Relaxed structures from a DFT study of the coincidence interface of Cu(111) with N-terminated TiN(111)

They can include metastable forms and reference structures, such as a clean host or a free molecule. Learned potentials proposed many of the starting structures, and made any amorphous part.

A slab (Cu45N36Ti27), relaxed in r2SCAN with the first 18 atoms held:
108
Lattice="7.5849 4.3791 0 -7.5849 4.3791 0 0 0 27.8453" pbc="T T F"
Ti -0.846 1.461 20.625
Ti -3.374 2.92 20.625
Ti 1.683 2.92 20.625
Ti -5.902 4.38 20.625
Ti -0.846 4.38 20.625
Ti 4.211 4.38 20.625
Ti -3.374 5.84 20.625
Ti 1.683 5.84 20.625
Ti -0.846 7.299 20.625
N 2.525 1.461 21.847
N -0.003 2.92 21.847
N 5.054 2.92 21.847
N -2.531 4.38 21.847
N 2.525 4.38 21.847
N 7.582 4.38 21.847
N -0.003 5.84 21.847
N 5.054 5.84 21.847
N 2.525 7.299 21.847
Cu -2.483 1.493 6.693
Cu 0.058 1.508 6.694
Cu 2.577 1.498 6.691
Cu -6.271 3.692 6.709
Cu -3.749 3.669 6.69
Cu -1.221 3.679 6.711
Cu 1.306 3.693 6.707
Cu 3.838 3.685 6.673
Cu 6.38 3.69 6.682
Cu -2.477 5.862 6.681
Cu 0.046 5.876 6.738
Cu 2.566 5.874 6.704
Cu -1.195 0.788 8.706
Cu -5.022 2.949 8.747
Cu 2.567 2.971 8.723
Cu -3.749 5.117 8.702
Cu 3.823 5.141 8.723
Cu -2.464 7.324 8.676
Cu 1.318 0.778 8.753
Cu -2.488 2.947 8.754
Cu 0.044 2.971 8.755
Cu -1.219 5.136 8.764
Cu 1.319 5.141 8.782
Cu 0.052 7.347 8.764
Cu 5.123 4.403 10.666
Cu -3.733 6.594 10.664
Cu 0.038 0.046 10.823
Cu -3.77 2.23 10.804
Cu -1.209 2.249 10.835
Cu 1.293 2.245 10.812
Cu -5.019 4.394 10.82
Cu -2.482 4.428 10.821
Cu -1.203 6.597 10.818
Cu 1.298 6.602 10.838
Cu 0.048 4.431 10.851
Cu 2.611 4.399 10.921
Cu 4.952 3.027 12.649
Cu 2.725 1.599 12.67
Cu 5.065 5.678 12.665
Cu 0.085 1.386 12.885
Cu -3.613 3.71 12.859
Cu 1.227 3.712 12.9
Cu -1.27 5.129 12.895
Cu 2.49 5.958 12.897
Cu 0.046 7.399 12.869
N -5.028 2.911 14.422
N 0.025 2.903 14.418
N -7.57 4.377 14.41
N -2.518 4.385 14.413
N 2.483 4.408 14.416
N -0.035 5.859 14.423
N 5.046 2.922 14.508
N -5.058 5.832 14.516
N 5.056 5.837 14.52
Ti -1.666 2.917 15.423
Ti 3.349 2.935 15.424
Ti -4.211 4.36 15.448
Ti 0.844 7.295 15.432
Ti 0.845 1.442 15.489
Ti 0.821 4.386 15.464
Ti 5.899 4.37 15.451
Ti -1.705 5.833 15.486
Ti 3.356 5.824 15.479
N -0.837 1.461 16.8
N -3.367 2.921 16.802
N 1.682 2.927 16.802
N -5.893 4.373 16.8
N -0.849 4.382 16.794
N 4.208 4.381 16.806
N -3.378 5.844 16.809
N 1.677 5.845 16.795
N -0.84 7.304 16.801
Ti 0.001 0.006 18.039
Ti -2.524 1.471 18.036
Ti 2.534 1.468 18.039
Ti -5.057 2.927 18.037
Ti 0.001 2.928 18.037
Ti 5.056 2.929 18.04
Ti -2.524 4.382 18.037
Ti 2.525 4.387 18.038
Ti 0.001 5.849 18.038
N 0.841 1.462 19.223
N -1.688 2.923 19.227
N 3.369 2.923 19.225
N -4.216 4.382 19.223
N 0.841 4.382 19.225
N 5.899 4.382 19.226
N -1.688 5.842 19.224
N 3.37 5.841 19.224
N 0.842 7.301 19.225

A slab (Cu45N36Ti27), relaxed in r2SCAN with the first 18 atoms held:
108
Lattice="7.5849 4.3791 0 -7.5849 4.3791 0 0 0 27.8453" pbc="T T F"
Ti -0.846 1.461 20.625
Ti -3.374 2.92 20.625
Ti 1.683 2.92 20.625
Ti -5.902 4.38 20.625
Ti -0.846 4.38 20.625
Ti 4.211 4.38 20.625
Ti -3.374 5.84 20.625
Ti 1.683 5.84 20.625
Ti -0.846 7.299 20.625
N 2.525 1.461 21.847
N -0.003 2.92 21.847
N 5.054 2.92 21.847
N -2.531 4.38 21.847
N 2.525 4.38 21.847
N 7.582 4.38 21.847
N -0.003 5.84 21.847
N 5.054 5.84 21.847
N 2.525 7.299 21.847
Cu 0.032 4.394 6.632
Cu -1.24 6.604 6.625
Cu 1.307 6.603 6.627
Cu 0.036 0.027 6.658
Cu -3.752 2.225 6.667
Cu -1.231 2.206 6.666
Cu 1.299 2.21 6.656
Cu 3.817 2.226 6.657
Cu -5.01 4.415 6.653
Cu -2.49 4.407 6.662
Cu 2.556 4.411 6.675
Cu 5.079 4.414 6.655
Cu 0.034 5.864 8.612
Cu -2.501 1.486 8.713
Cu 0.039 1.489 8.712
Cu 2.559 1.488 8.708
Cu -6.261 3.685 8.682
Cu -3.756 3.686 8.727
Cu -1.229 3.656 8.697
Cu 1.287 3.652 8.697
Cu 3.822 3.68 8.721
Cu 6.34 3.687 8.672
Cu -2.51 5.876 8.671
Cu 2.57 5.885 8.69
Cu -1.228 5.15 10.649
Cu 0.036 7.31 10.635
Cu 1.275 5.145 10.654
Cu -1.238 0.762 10.755
Cu 1.299 0.754 10.786
Cu -5.043 2.929 10.837
Cu -2.505 2.927 10.79
Cu 2.565 2.938 10.79
Cu 3.826 5.123 10.787
Cu -3.762 5.164 10.792
Cu -2.453 7.331 10.776
Cu 0.02 2.971 10.857
Cu -0.004 5.884 12.61
Cu -0.006 8.585 12.646
Cu -2.339 4.495 12.667
Cu 2.357 4.488 12.659
Cu 3.963 2.391 12.835
Cu -1.255 2.127 12.869
Cu -3.777 2.181 12.857
Cu 1.255 2.185 12.881
Cu -4.97 4.388 12.87
N -2.536 1.492 14.399
N -5.025 2.944 14.416
N 0.003 2.882 14.426
N 5.017 2.912 14.442
N -5.063 5.832 14.421
N -2.532 4.38 14.53
N 2.529 4.383 14.515
N 7.581 4.38 14.507
N 0.002 5.834 14.474
Ti 0.832 4.367 15.422
Ti 5.863 4.372 15.372
Ti -1.688 5.856 15.424
Ti 3.377 5.86 15.445
Ti 0.862 7.29 15.412
Ti 0.842 1.452 15.506
Ti -1.668 2.922 15.467
Ti 3.367 2.919 15.476
Ti -4.212 4.389 15.502
N -0.853 1.453 16.801
N -3.369 2.921 16.811
N 1.678 2.918 16.806
N -5.903 4.372 16.807
N -0.841 4.379 16.804
N 4.212 4.386 16.794
N -3.375 5.843 16.813
N 1.685 5.844 16.795
N -0.852 7.301 16.792
Ti -0.001 2.921 18.045
Ti 5.053 2.919 18.032
Ti -2.53 4.381 18.048
Ti 2.52 4.381 18.035
Ti 7.576 4.374 18.032
Ti -0.003 5.838 18.025
Ti 5.054 5.837 18.033
Ti 2.52 7.299 18.042
Ti 2.521 1.462 18.053
N 0.837 1.459 19.226
N -1.689 2.92 19.225
N 3.369 2.922 19.225
N -4.217 4.379 19.227
N 0.838 4.382 19.224
N 5.896 4.379 19.222
N -1.686 5.842 19.223
N 3.367 5.838 19.222
N 0.838 7.297 19.222

A slab (Cu46N36Ti27), relaxed in r2SCAN with the first 18 atoms held:
109
Lattice="7.5849 4.3791 0 -7.5849 4.3791 0 0 0 27.8453" pbc="T T F"
Ti -0.851 1.451 20.625
Ti -3.379 2.911 20.625
Ti 1.677 2.911 20.625
Ti -5.908 4.37 20.625
Ti -0.851 4.37 20.625
Ti 4.206 4.37 20.625
Ti -3.379 5.83 20.625
Ti 1.677 5.83 20.625
Ti -0.851 7.29 20.625
N -0.008 2.911 21.847
N -2.537 4.37 21.847
N 2.52 4.37 21.847
N -5.065 5.83 21.847
N -0.008 5.83 21.847
N 5.048 5.83 21.847
N -2.537 7.29 21.847
N 2.52 7.29 21.847
N -0.008 8.75 21.847
Cu -1.263 2.186 6.614
Cu 1.264 2.186 6.637
Cu -5.073 4.374 6.637
Cu -2.537 4.367 6.643
Cu 0 4.375 6.634
Cu 2.524 4.372 6.643
Cu 5.048 4.36 6.614
Cu 7.573 4.373 6.643
Cu -3.8 6.551 6.637
Cu -1.273 6.551 6.634
Cu 1.248 6.565 6.634
Cu 3.775 6.565 6.614
Cu 5.048 5.83 8.603
Cu 0.007 1.465 8.668
Cu -3.82 3.647 8.668
Cu -1.254 3.648 8.666
Cu 1.256 3.642 8.695
Cu 3.789 3.621 8.668
Cu -5.065 5.83 8.685
Cu -2.536 5.829 8.695
Cu -0.008 5.83 8.682
Cu 2.504 5.842 8.666
Cu -1.275 8 8.666
Cu 1.255 8.019 8.695
Cu -2.537 2.895 10.637
Cu 3.798 5.108 10.637
Cu 6.299 5.109 10.637
Cu -0.036 2.897 10.803
Cu 2.515 2.907 10.757
Cu 5.05 2.942 10.803
Cu -6.323 5.098 10.757
Cu -3.801 5.107 10.757
Cu -1.263 5.102 10.758
Cu 1.249 5.108 10.758
Cu -0.011 7.281 10.758
Cu 2.546 7.273 10.803
Cu -2.522 4.188 12.649
Cu 7.411 4.45 12.649
Cu 2.671 4.474 12.649
Cu 5.048 5.83 12.6
Cu 1.222 2.184 12.832
Cu 3.804 2.209 12.832
Cu -5.051 4.339 12.832
Cu 0.031 4.336 12.851
Cu -1.321 6.543 12.851
Cu 1.266 6.611 12.851
N 0.028 2.931 14.411
N -5.065 5.83 14.388
N -0.008 5.83 14.41
N -2.537 7.248 14.411
N 2.484 7.311 14.411
N -2.538 4.369 14.519
N 2.522 4.37 14.519
N 5.048 5.83 14.466
N -0.009 8.752 14.519
Ti -1.674 2.903 15.413
Ti 5.874 4.357 15.413
Ti 3.36 5.851 15.413
Ti 0.831 1.469 15.461
Ti 3.38 2.905 15.461
Ti -4.236 4.359 15.461
Ti 0.841 4.377 15.498
Ti -1.691 5.821 15.498
Ti 0.826 7.292 15.498
N -0.851 1.454 16.794
N -3.382 2.91 16.794
N 1.685 2.91 16.803
N -5.911 4.377 16.803
N -0.847 4.364 16.803
N 4.208 4.369 16.794
N -3.384 5.824 16.803
N 1.681 5.836 16.803
N -0.858 7.29 16.803
Ti -0.01 2.914 18.039
Ti -2.536 4.367 18.038
Ti 2.523 4.373 18.038
Ti 7.573 4.372 18.038
Ti -5.065 5.83 18.04
Ti -0.008 5.83 18.049
Ti 5.048 5.83 18.021
Ti -2.533 7.289 18.039
Ti 2.518 7.287 18.039
N 0.833 1.451 19.224
N -1.694 2.908 19.223
N 3.363 2.912 19.224
N -4.221 4.37 19.224
N 0.835 4.37 19.227
N 5.889 4.372 19.223
N -1.695 5.83 19.227
N 3.365 5.831 19.223
N 0.835 7.291 19.227

A slab (Cu46N36Ti27), relaxed in r2SCAN with the first 18 atoms held:
109
Lattice="7.5849 4.3791 0 -7.5849 4.3791 0 0 0 27.8453" pbc="T T F"
Ti -0.845 1.459 20.625
Ti -3.373 2.918 20.625
Ti 1.684 2.918 20.625
Ti -5.901 4.378 20.625
Ti -0.845 4.378 20.625
Ti 4.212 4.378 20.625
Ti -3.373 5.838 20.625
Ti 1.684 5.838 20.625
Ti -0.845 7.297 20.625
N 2.527 1.459 21.847
N -0.002 2.918 21.847
N 5.055 2.918 21.847
N -2.53 4.378 21.847
N 2.527 4.378 21.847
N 7.583 4.378 21.847
N -0.002 5.838 21.847
N 5.055 5.838 21.847
N 2.527 7.297 21.847
Cu -0.423 0.732 6.566
Cu -4.213 2.916 6.566
Cu -1.687 2.918 6.564
Cu 0.841 2.917 6.565
Cu 3.369 2.918 6.555
Cu -5.479 5.105 6.571
Cu -2.95 5.108 6.565
Cu -0.426 5.107 6.566
Cu 2.102 5.109 6.571
Cu 4.633 5.108 6.565
Cu -1.685 7.299 6.571
Cu 0.841 7.297 6.561
Cu -2.943 2.185 8.614
Cu -0.424 2.197 8.614
Cu 2.11 2.185 8.6
Cu -6.757 4.376 8.605
Cu -4.209 4.374 8.598
Cu -1.695 4.373 8.614
Cu 0.834 4.374 8.598
Cu 3.364 4.376 8.6
Cu 5.898 4.386 8.598
Cu -2.951 6.574 8.6
Cu -0.415 6.557 8.605
Cu 2.11 6.58 8.605
Cu -1.643 1.458 10.697
Cu 0.848 1.457 10.66
Cu -2.974 3.61 10.697
Cu 2.095 3.61 10.655
Cu -5.515 3.693 10.662
Cu -0.444 3.686 10.697
Cu 4.605 3.676 10.655
Cu -4.177 5.848 10.655
Cu -1.689 5.845 10.66
Cu 0.898 5.846 10.662
Cu 3.364 5.832 10.66
Cu -0.445 7.974 10.662
Cu -0.301 0.535 12.667
Cu -4.445 2.909 12.667
Cu 0.75 2.918 12.686
Cu 2.207 4.924 12.671
Cu -2.906 5.03 12.686
Cu 4.678 5.187 12.686
Cu -5.372 5.288 12.671
Cu -0.317 5.311 12.667
Cu -1.897 7.301 12.671
Cu -1.687 2.918 12.808
N -2.51 1.494 14.461
N 2.534 1.471 14.474
N -0.042 2.918 14.461
N 5.04 2.918 14.474
N -2.509 4.343 14.461
N 2.534 4.365 14.474
N 0.003 5.846 14.476
N 2.517 7.298 14.476
N 0.003 8.749 14.476
Ti 0.84 1.459 15.422
Ti -4.215 4.377 15.425
Ti 0.84 4.377 15.425
Ti 5.898 4.379 15.425
Ti -1.687 5.837 15.422
Ti 3.37 5.838 15.422
Ti 0.841 7.297 15.443
Ti -1.687 2.918 15.536
Ti 3.369 2.918 15.456
N -0.841 1.452 16.81
N -3.38 2.918 16.81
N 1.678 2.918 16.798
N -5.901 4.378 16.799
N -0.841 4.384 16.81
N 4.215 4.383 16.798
N -3.37 5.833 16.798
N 1.684 5.837 16.799
N -0.845 7.298 16.799
Ti 2.527 1.46 18.034
Ti 0.003 2.918 18.047
Ti 5.053 2.918 18.034
Ti -2.532 4.383 18.047
Ti 2.527 4.377 18.034
Ti 7.582 4.38 18.037
Ti -0.003 5.836 18.037
Ti 5.052 5.833 18.047
Ti 2.529 7.297 18.037
N 0.843 1.458 19.224
N -1.687 2.918 19.225
N 3.369 2.918 19.222
N -4.217 4.379 19.224
N 0.843 4.379 19.224
N 5.898 4.376 19.224
N -1.687 5.839 19.224
N 3.368 5.837 19.224
N 0.841 7.297 19.222

A slab (Cu47N36Ti27), relaxed in r2SCAN with the first 18 atoms held:
110
Lattice="7.5849 4.3791 0 -7.5849 4.3791 0 0 0 27.8453" pbc="T T F"
Ti -0.87 1.432 20.625
Ti -3.398 2.892 20.625
Ti 1.659 2.892 20.625
Ti -5.926 4.352 20.625
Ti -0.87 4.352 20.625
Ti 4.187 4.352 20.625
Ti -3.398 5.811 20.625
Ti 1.659 5.811 20.625
Ti -0.87 7.271 20.625
N -0.027 2.892 21.847
N -2.555 4.352 21.847
N 2.502 4.352 21.847
N -5.083 5.811 21.847
N -0.027 5.811 21.847
N 5.03 5.811 21.847
N -2.555 7.271 21.847
N 2.502 7.271 21.847
N -0.027 8.731 21.847
Cu 1.21 0.704 6.628
Cu -2.582 2.891 6.618
Cu -0.054 2.892 6.631
Cu 2.473 2.891 6.62
Cu 5.001 2.892 6.636
Cu -3.848 5.082 6.619
Cu -1.318 5.083 6.625
Cu 1.209 5.083 6.624
Cu 3.737 5.083 6.615
Cu 6.265 5.083 6.625
Cu -0.055 7.271 6.625
Cu 2.473 7.272 6.637
Cu -1.323 2.166 8.671
Cu 1.212 2.166 8.675
Cu 3.727 2.156 8.67
Cu -2.588 4.35 8.652
Cu -5.11 4.36 8.666
Cu -0.054 4.356 8.663
Cu 2.477 4.351 8.65
Cu 4.997 4.36 8.659
Cu 7.528 4.354 8.654
Cu -1.316 6.539 8.67
Cu 1.203 6.54 8.669
Cu 3.745 6.536 8.667
Cu -0.062 1.412 10.718
Cu -3.84 3.618 10.715
Cu -1.325 3.643 10.718
Cu 1.222 3.639 10.722
Cu 3.731 3.627 10.713
Cu -2.586 5.8 10.714
Cu 2.459 5.801 10.712
Cu -1.308 7.998 10.702
Cu 1.189 8.005 10.709
Cu 2.456 1.425 10.777
Cu -0.059 5.829 10.757
Cu 5.008 5.805 10.766
Cu -0.046 2.889 12.65
Cu 5.016 2.896 12.644
Cu 2.444 7.274 12.639
Cu -2.544 2.889 12.809
Cu 2.485 2.891 12.819
Cu -6.428 5.032 12.82
Cu 6.28 5.014 12.805
Cu -3.863 5.062 12.805
Cu 1.153 5.131 12.819
Cu 3.72 5.105 12.801
Cu -1.299 5.15 12.808
N -2.559 4.35 14.389
N 2.509 4.351 14.397
N 7.554 4.386 14.391
N -5.076 5.814 14.408
N -0.03 5.779 14.396
N 5.027 5.814 14.399
N -0.026 2.892 14.538
N -2.548 7.272 14.524
N 2.507 7.272 14.518
Ti 0.794 7.272 15.377
Ti 0.826 1.434 15.486
Ti -1.717 2.893 15.476
Ti 3.35 2.893 15.482
Ti -4.234 4.361 15.486
Ti 0.826 4.351 15.485
Ti 5.891 4.359 15.457
Ti -1.694 5.805 15.458
Ti 3.351 5.803 15.485
N -0.87 1.434 16.804
N -3.399 2.892 16.8
N 1.664 2.893 16.806
N -5.929 4.349 16.793
N -0.87 4.351 16.803
N 4.192 4.353 16.799
N -3.392 5.811 16.799
N 1.656 5.815 16.792
N -0.861 7.272 16.785
Ti -0.027 2.892 18.045
Ti -2.558 4.354 18.039
Ti 2.502 4.35 18.041
Ti -5.082 5.814 18.042
Ti -0.024 5.814 18.029
Ti 5.027 5.81 18.04
Ti -2.557 7.271 18.034
Ti 2.496 7.271 18.028
Ti -0.024 8.729 18.029
N 0.817 1.43 19.226
N -1.712 2.892 19.226
N 3.345 2.892 19.227
N -4.241 4.352 19.224
N 0.817 4.354 19.226
N 5.875 4.351 19.223
N -1.71 5.812 19.223
N 3.344 5.812 19.225
N 0.814 7.271 19.223

A slab (Cu47N36Ti27), relaxed in r2SCAN with the first 18 atoms held:
110
Lattice="7.5849 4.3791 0 -7.5849 4.3791 0 0 0 27.8453" pbc="T T F"
Ti -0.895 1.44 20.625
Ti -3.423 2.899 20.625
Ti 1.634 2.899 20.625
Ti -5.951 4.359 20.625
Ti -0.895 4.359 20.625
Ti 4.162 4.359 20.625
Ti -3.423 5.819 20.625
Ti 1.634 5.819 20.625
Ti -0.895 7.279 20.625
N 2.476 1.44 21.847
N -0.052 2.899 21.847
N 5.005 2.899 21.847
N -2.58 4.359 21.847
N 2.476 4.359 21.847
N 7.533 4.359 21.847
N -0.052 5.819 21.847
N 5.005 5.819 21.847
N 2.476 7.279 21.847
Cu -3.003 2.172 6.564
Cu -0.472 2.169 6.563
Cu 2.056 2.17 6.557
Cu -6.791 4.36 6.564
Cu -4.266 4.359 6.558
Cu -1.737 4.358 6.557
Cu 0.791 4.359 6.551
Cu 3.319 4.361 6.563
Cu 5.847 4.359 6.554
Cu -3.003 6.546 6.564
Cu -0.475 6.548 6.563
Cu 2.054 6.549 6.557
Cu -1.744 1.438 8.593
Cu 0.796 1.442 8.599
Cu -5.522 3.623 8.603
Cu -3 3.639 8.603
Cu -0.469 3.63 8.597
Cu 2.052 3.633 8.597
Cu 4.588 3.624 8.593
Cu -4.275 5.815 8.603
Cu -1.739 5.813 8.599
Cu 0.789 5.815 8.597
Cu 3.315 5.822 8.599
Cu -0.471 8.015 8.593
Cu -0.504 0.734 10.649
Cu -1.736 2.891 10.648
Cu 3.325 2.905 10.648
Cu 4.578 5.05 10.649
Cu -1.701 7.293 10.649
Cu 0.783 7.281 10.648
Cu -4.223 2.903 10.68
Cu 0.814 2.903 10.67
Cu -5.548 5.05 10.68
Cu -3.026 5.124 10.68
Cu -0.481 5.067 10.67
Cu 2.04 5.107 10.67
Cu -2.902 2.005 12.663
Cu 2.105 2.095 12.672
Cu -0.431 2.232 12.682
Cu -6.986 4.355 12.663
Cu -1.828 4.353 12.672
Cu 3.243 4.365 12.682
Cu -0.44 6.48 12.682
Cu 2.095 6.63 12.672
Cu -2.909 6.717 12.663
Cu -4.266 4.359 12.79
Cu 0.791 4.359 12.782
N -0.033 2.933 14.458
N 5.009 2.907 14.467
N -2.615 4.359 14.456
N 2.438 4.359 14.458
N 7.524 4.359 14.467
N -5.091 5.789 14.456
N -0.032 5.786 14.458
N 5.009 5.811 14.467
N 2.493 7.309 14.456
Ti 0.792 1.44 15.427
Ti -1.738 2.9 15.425
Ti 3.319 2.898 15.425
Ti 5.847 4.359 15.445
Ti -1.738 5.818 15.427
Ti 3.318 5.82 15.427
Ti 0.792 7.279 15.425
Ti -4.266 4.359 15.528
Ti 0.791 4.359 15.536
N -0.893 1.442 16.793
N -3.421 2.895 16.805
N 1.639 2.89 16.804
N -5.956 4.359 16.805
N -0.905 4.359 16.804
N 4.159 4.359 16.793
N -3.42 5.823 16.805
N 1.639 5.828 16.804
N -0.894 7.276 16.793
Ti 2.473 1.446 18.045
Ti -0.054 2.897 18.04
Ti 5.005 2.9 18.03
Ti -2.573 4.359 18.045
Ti 2.479 4.359 18.04
Ti 7.533 4.359 18.03
Ti -0.053 5.821 18.04
Ti 5.005 5.819 18.03
Ti 2.473 7.273 18.045
N 0.789 1.439 19.224
N -1.737 2.898 19.225
N 3.321 2.9 19.225
N -4.266 4.359 19.224
N 0.791 4.359 19.224
N 5.847 4.359 19.222
N -1.737 5.821 19.224
N 3.321 5.818 19.224
N 0.789 7.279 19.225

A slab (Cu48N36Ti27), relaxed in r2SCAN with the first 18 atoms held:
111
Lattice="7.5849 4.3791 0 -7.5849 4.3791 0 0 0 27.8453" pbc="T T F"
Ti -0.852 1.46 20.625
Ti -3.381 2.92 20.625
Ti 1.676 2.92 20.625
Ti -5.909 4.38 20.625
Ti -0.852 4.38 20.625
Ti 4.204 4.38 20.625
Ti -3.381 5.84 20.625
Ti 1.676 5.84 20.625
Ti -0.852 7.299 20.625
N 2.519 1.46 21.847
N -0.01 2.92 21.847
N 5.047 2.92 21.847
N -2.538 4.38 21.847
N 2.519 4.38 21.847
N 7.575 4.38 21.847
N -0.01 5.84 21.847
N 5.047 5.84 21.847
N 2.519 7.299 21.847
Cu 1.255 0.731 6.593
Cu -2.538 2.919 6.593
Cu -0.01 2.92 6.604
Cu 2.519 2.919 6.593
Cu 5.047 2.92 6.604
Cu -3.803 5.11 6.593
Cu -1.273 5.11 6.593
Cu 1.254 5.11 6.593
Cu 3.784 5.11 6.593
Cu 6.31 5.11 6.593
Cu -0.01 7.298 6.593
Cu 2.519 7.299 6.604
Cu -1.279 2.188 8.638
Cu 1.259 2.187 8.638
Cu 3.778 2.188 8.638
Cu -5.066 4.385 8.638
Cu -2.538 4.38 8.623
Cu -0.009 4.385 8.638
Cu 2.519 4.38 8.623
Cu 5.047 4.385 8.638
Cu 7.575 4.38 8.623
Cu -1.269 6.566 8.638
Cu 1.25 6.567 8.638
Cu 3.787 6.566 8.638
Cu -0.017 1.449 10.685
Cu 2.519 1.46 10.731
Cu -3.789 3.649 10.685
Cu 1.268 3.649 10.685
Cu -6.336 3.662 10.685
Cu -1.28 3.662 10.685
Cu 3.777 3.662 10.685
Cu -2.545 5.828 10.685
Cu -0.01 5.84 10.731
Cu 2.512 5.828 10.685
Cu 5.047 5.84 10.731
Cu -1.261 8.029 10.685
Cu -0.01 2.92 12.632
Cu 5.047 2.92 12.632
Cu 2.519 7.299 12.632
Cu 1.243 0.755 12.782
Cu -2.511 2.918 12.782
Cu 2.546 2.918 12.782
Cu -3.818 5.087 12.782
Cu -1.285 5.134 12.782
Cu 1.239 5.087 12.782
Cu 3.771 5.134 12.782
Cu 6.296 5.087 12.782
Cu 0.017 7.297 12.782
N 2.519 1.46 14.393
N -2.538 4.38 14.384
N 2.519 4.38 14.384
N 7.575 4.38 14.384
N -0.01 5.84 14.393
N 5.047 5.84 14.393
N -0.01 2.92 14.527
N 5.047 2.92 14.527
N 2.519 7.299 14.527
Ti 0.836 1.455 15.473
Ti -1.702 2.92 15.473
Ti 3.355 2.92 15.473
Ti -4.22 4.385 15.473
Ti 0.836 4.385 15.473
Ti 5.893 4.385 15.473
Ti -1.692 5.834 15.473
Ti 3.365 5.834 15.473
Ti 0.827 7.299 15.473
N -0.852 1.46 16.797
N -3.381 2.92 16.797
N 1.676 2.92 16.797
N -5.909 4.38 16.797
N -0.853 4.38 16.797
N 4.204 4.38 16.797
N -3.381 5.839 16.797
N 1.676 5.839 16.797
N -0.852 7.299 16.797
Ti 2.519 1.46 18.036
Ti -0.01 2.92 18.035
Ti 5.047 2.92 18.035
Ti -2.538 4.38 18.036
Ti 2.519 4.38 18.036
Ti 7.575 4.38 18.036
Ti -0.01 5.84 18.036
Ti 5.047 5.84 18.036
Ti 2.519 7.299 18.035
N 0.834 1.46 19.225
N -1.696 2.92 19.225
N 3.361 2.92 19.225
N -4.223 4.381 19.225
N 0.834 4.381 19.225
N 5.89 4.381 19.225
N -1.695 5.839 19.225
N 3.362 5.839 19.225
N 0.832 7.299 19.225

A slab (Cu48N36Ti27), relaxed in r2SCAN with the first 18 atoms held:
111
Lattice="7.5849 4.3791 0 -7.5849 4.3791 0 0 0 27.8453" pbc="T T F"
Ti -0.884 1.44 20.625
Ti -3.413 2.9 20.625
Ti 1.644 2.9 20.625
Ti -5.941 4.36 20.625
Ti -0.884 4.36 20.625
Ti 4.172 4.36 20.625
Ti -3.413 5.819 20.625
Ti 1.644 5.819 20.625
Ti -0.884 7.279 20.625
N 2.487 1.44 21.847
N -0.042 2.9 21.847
N 5.015 2.9 21.847
N -2.57 4.36 21.847
N 2.487 4.36 21.847
N 7.543 4.36 21.847
N -0.042 5.819 21.847
N 5.015 5.819 21.847
N 2.487 7.279 21.847
Cu 1.223 0.71 6.589
Cu -2.57 2.9 6.589
Cu -0.042 2.9 6.594
Cu 2.486 2.9 6.589
Cu 5.015 2.9 6.594
Cu -3.834 5.09 6.589
Cu -1.305 5.089 6.589
Cu 1.223 5.09 6.589
Cu 3.751 5.089 6.589
Cu 6.279 5.09 6.589
Cu -0.042 7.279 6.589
Cu 2.487 7.279 6.594
Cu -1.309 2.169 8.63
Cu 1.226 2.168 8.63
Cu 3.747 2.169 8.63
Cu -5.098 4.363 8.63
Cu -2.57 4.36 8.622
Cu -0.041 4.363 8.63
Cu 2.487 4.36 8.622
Cu 5.015 4.363 8.63
Cu 7.543 4.36 8.622
Cu -1.303 6.547 8.63
Cu 1.219 6.548 8.63
Cu 3.754 6.547 8.63
Cu -0.048 1.45 10.683
Cu 2.487 1.44 10.727
Cu -3.839 3.62 10.683
Cu -1.295 3.631 10.683
Cu 1.218 3.62 10.683
Cu 3.762 3.631 10.683
Cu -2.576 5.829 10.683
Cu -0.042 5.819 10.727
Cu 2.481 5.829 10.683
Cu 5.015 5.819 10.727
Cu -1.311 7.999 10.683
Cu 1.234 8.01 10.683
Cu -2.57 4.36 12.634
Cu 2.487 4.36 12.634
Cu 7.543 4.36 12.634
Cu 1.211 2.146 12.784
Cu -1.321 2.193 12.784
Cu 3.735 2.193 12.784
Cu -5.071 4.362 12.784
Cu -0.014 4.362 12.784
Cu 5.042 4.362 12.784
Cu -1.318 6.525 12.784
Cu 3.739 6.525 12.784
Cu 1.207 6.572 12.784
N 2.487 1.44 14.393
N -0.042 2.9 14.383
N 5.015 2.9 14.383
N -0.042 5.819 14.393
N 5.015 5.819 14.393
N 2.487 7.279 14.383
N -2.57 4.36 14.527
N 2.487 4.36 14.527
N 7.543 4.36 14.527
Ti 0.804 1.446 15.473
Ti -1.724 2.895 15.473
Ti 3.333 2.895 15.473
Ti -4.262 4.36 15.473
Ti 0.795 4.36 15.473
Ti 5.851 4.36 15.473
Ti -1.724 5.825 15.473
Ti 3.333 5.825 15.473
Ti 0.804 7.274 15.473
N -0.884 1.44 16.797
N -3.413 2.9 16.797
N 1.644 2.9 16.797
N -5.941 4.36 16.797
N -0.884 4.36 16.797
N 4.172 4.36 16.797
N -3.412 5.82 16.797
N 1.644 5.82 16.797
N -0.885 7.279 16.797
Ti 2.487 1.44 18.036
Ti -0.042 2.9 18.036
Ti 5.015 2.9 18.036
Ti -2.57 4.36 18.035
Ti 2.487 4.36 18.035
Ti 7.543 4.36 18.035
Ti -0.042 5.819 18.036
Ti 5.015 5.819 18.036
Ti 2.487 7.279 18.036
N 0.802 1.441 19.225
N -1.727 2.899 19.225
N 3.33 2.899 19.225
N -4.256 4.36 19.225
N 0.8 4.36 19.225
N 5.857 4.36 19.225
N -1.727 5.82 19.225
N 3.33 5.82 19.225
N 0.802 7.278 19.225
